Relaxed crystal structures

Gd2Ta2C3 (R-3m), relaxed in r2SCAN+rVV10:
{"group": "R-3m", "cell": {"a": 3.301, "c": 33.839}, "sites": [["Gd", "6c", 0, 0, 0.1156], ["Ta", "6c", 0, 0, 0.369], ["C", "3a", 0, 0, 0], ["C", "6c", 0, 0, 0.2607]]}

Ta2VC2 (R-3m), relaxed in r2SCAN+rVV10:
{"group": "R-3m", "cell": {"a": 3.077, "c": 21.595}, "sites": [["V", "3a", 0, 0, 0], ["Ta", "6c", 0, 0, 0.2232], ["C", "6c", 0, 0, 0.3884]]}

TaVC2 (R-3m), relaxed in r2SCAN+rVV10:
{"group": "R-3m", "cell": {"a": 3.067, "c": 14.807}, "sites": [["V", "3a", 0, 0, 0], ["Ta", "3b", 0, 0, 0.5], ["C", "6c", 0, 0, 0.2537]]}

TaWC2 (R-3m), relaxed in r2SCAN+rVV10:
{"group": "R-3m", "cell": {"a": 3.117, "c": 15.222}, "sites": [["W", "3a", 0, 0, 0], ["Ta", "3b", 0, 0, 0.5], ["C", "6c", 0, 0, 0.251]]}

TaWC2 (P63/mmc), relaxed in r2SCAN+rVV10:
{"group": "P6_3/mmc", "cell": {"a": 2.977, "c": 11.395}, "sites": [["Ta", "2a", 0, 0, 0], ["W", "2b", 0, 0, 0.25], ["C", "4f", "1/3", "2/3", 0.1293]]}

TaC (P63/mmc), relaxed in r2SCAN+rVV10:
{"group": "P6_3/mmc", "cell": {"a": 3.127, "c": 5.499}, "sites": [["Ta", "2a", 0, 0, 0], ["C", "2c", "1/3", "2/3", 0.25]]}

Ta4VC5 (C2/m), relaxed in r2SCAN+rVV10:
{"group": "C2/m", "cell": {"a": 10.353, "b": 3.124, "c": 7.646, "beta": 119.57}, "sites": [["V", "2a", 0, 0, 0], ["Ta", "4i", 0.4045, 0, 0.6106], ["Ta", "4i", 0.7932, 0, 0.1942], ["C", "4i", 0.1985, 0, 0.2973], ["C", "4i", 0.5986, 0, 0.9008], ["C", "2c", 0, 0, 0.5]]}

Ta4VC5 (C2/m), no spin, relaxed in r2SCAN+rVV10:
{"group": "C2/m", "cell": {"a": 10.348, "b": 3.115, "c": 7.63, "beta": 119.42}, "sites": [["V", "2a", 0, 0, 0], ["Ta", "4i", 0.4043, 0, 0.6117], ["Ta", "4i", 0.7932, 0, 0.1938], ["C", "4i", 0.199, 0, 0.2973], ["C", "4i", 0.5977, 0, 0.9017], ["C", "2c", 0, 0, 0.5]]}

TiTa4C5 (C2/m), relaxed in r2SCAN+rVV10:
{"group": "C2/m", "cell": {"a": 10.389, "b": 3.133, "c": 7.678, "beta": 119.48}, "sites": [["Ti", "2a", 0, 0, 0], ["Ta", "4i", 0.4031, 0, 0.6072], ["Ta", "4i", 0.7955, 0, 0.1962], ["C", "4i", 0.1993, 0, 0.2993], ["C", "4i", 0.5989, 0, 0.9011], ["C", "2c", 0, 0, 0.5]]}

TaW4C5 (Amm2), relaxed in r2SCAN+rVV10:
{"group": "Amm2", "cell": {"a": 2.838, "b": 14.655, "c": 5.077}, "sites": [["Ta", "2a", 0, 0, 0], ["W", "4d", 0, 0.2006, -0.003], ["W", "4d", 0, 0.3993, 0], ["C", "2b", 0.5, 0, 0.3404], ["C", "4e", 0.5, 0.1999, 0.3306], ["C", "4e", 0.5, 0.3975, 0.3295]]}

Ta4AlC3 (P63/mmc), relaxed in r2SCAN+rVV10:
{"group": "P6_3/mmc", "cell": {"a": 3.119, "c": 24.125}, "sites": [["Ta", "4f", "1/3", "2/3", 0.0553], ["Ta", "4e", 0, 0, 0.1575], ["Al", "2c", "1/3", "2/3", 0.25], ["C", "2a", 0, 0, 0], ["C", "4f", "2/3", "1/3", 0.1079]]}

TiTa4C5 (I4/m), relaxed in r2SCAN+rVV10:
{"group": "I4/m", "cell": {"a": 7.008, "c": 4.426}, "sites": [["Ti", "2a", 0, 0, 0], ["Ta", "8h", 0.2017, 0.3988, 0], ["C", "2b", 0, 0, 0.5], ["C", "8h", 0.2977, 0.0986, 0]]}

Ta4VC5 (I4/m), relaxed in r2SCAN+rVV10:
{"group": "I4/m", "cell": {"a": 6.979, "c": 4.419}, "sites": [["V", "2a", 0, 0, 0], ["Ta", "8h", 0.2013, 0.3959, 0], ["C", "2b", 0, 0, 0.5], ["C", "8h", 0.298, 0.0993, 0]]}
